Relaxed structures from a DFT study of cleavage through a sheet of interstitial He in the (111) plane of Al (Fm-3m); 3.63 He per nm² or 1 per 4 primitive cells of the plane, neutral cell, cut between atomic planes 2.30 Å apart

They can include metastable forms, forms that only their symmetry keeps from distorting, and reference structures, such as a clean host or a free molecule. Many lattices were held, and may come from another functional. Learned potentials proposed many of the starting structures, and made any amorphous part.

A slab (28 Al and 1 He atoms), relaxed in r2SCAN with the first 4 atoms held:
29
Lattice="5.6401 0 0 2.82 4.8844 0 0 0 26.3" pbc="T T F"
Al 1.407 0.814 13.158
Al 4.228 0.814 13.158
Al 2.818 3.256 13.158
Al 5.638 3.256 13.158
Al 1.41 0.815 6.201
Al 4.23 0.816 6.201
Al 2.818 3.258 6.199
Al 5.638 3.257 6.2
Al 2.814 1.626 8.533
Al 5.638 1.629 8.532
Al 4.224 4.066 8.532
Al 7.044 4.073 8.532
Al 2.817 0 10.837
Al 5.639 0.004 10.836
Al 4.228 2.443 10.838
Al 7.049 2.446 10.837
Al 2.821 1.629 15.477
Al 5.642 1.629 15.479
Al 4.228 4.07 15.479
Al 7.049 4.072 15.478
Al 5.637 0 17.784
Al 1.409 2.441 17.783
Al 4.226 2.441 17.784
Al 5.638 4.882 17.783
Al 1.408 0.814 20.114
Al 4.228 0.815 20.115
Al 2.818 3.258 20.116
Al 5.639 3.257 20.114
He 1.56 1.807 25.297

A periodic cell of the crystal with a sheet of the guest (28 Al and 1 He atoms), relaxed in r2SCAN with its height free:
29
Lattice="5.6401 0 0 2.82 4.8844 0 -2.82 -1.6281 16.762" pbc="T T T"
Al 4.227 0.811 1.033
Al 1.406 0.874 1.51
Al 2.762 3.219 1.503
Al 5.696 3.22 1.504
Al 2.841 1.61 3.752
Al 5.617 1.611 3.753
Al 4.229 4.064 3.752
Al 7.049 4.09 3.751
Al 1.41 2.435 6.046
Al 0.001 -0.008 6.072
Al 2.819 -0.009 6.072
Al 4.23 2.436 6.075
Al 1.411 0.804 8.377
Al 4.231 0.804 8.378
Al 2.821 3.247 8.379
Al 5.641 3.247 8.38
Al -1.407 -0.827 10.687
Al 1.412 -0.825 10.712
Al 0.004 1.615 10.683
Al 2.822 1.616 10.682
Al -0.019 -0.001 13.01
Al 2.844 0.001 13.008
Al 1.414 2.427 13.005
Al 4.235 2.405 12.999
Al 2.884 3.264 15.249
Al 5.589 3.268 15.247
Al 1.413 0.729 15.26
Al 4.236 0.791 15.719
He 1.413 2.436 16.76

A periodic cell of the crystal with a sheet of the guest (28 Al and 1 He atoms), relaxed in r2SCAN with its height free:
29
Lattice="5.6401 0 0 2.82 4.8844 0 -2.82 -1.6281 17.4802" pbc="T T T"
Al 1.398 0.798 0.982
Al 4.212 0.768 1.853
Al 5.644 3.249 1.871
Al 2.778 3.252 1.858
Al 2.779 1.605 4.121
Al 5.643 1.605 4.125
Al 4.21 4.086 4.122
Al 7.033 4.062 4.157
Al 4.213 2.439 6.404
Al -0.014 -0.002 6.454
Al 2.803 -0.004 6.453
Al 1.396 2.437 6.453
Al 1.399 0.816 8.777
Al 4.22 0.824 8.756
Al 2.816 3.253 8.756
Al 5.62 3.254 8.756
Al -1.418 -0.807 11.04
Al 1.403 -0.812 11.091
Al -0.008 1.636 11.091
Al 2.817 1.636 11.09
Al -0.036 -0.009 13.366
Al 2.85 -0.012 13.368
Al 1.405 2.492 13.366
Al 4.225 2.451 13.473
Al 1.409 0.828 15.448
Al 4.23 0.83 15.882
Al 2.822 3.268 15.882
Al 5.634 3.265 15.901
He 1.415 0.824 17.403
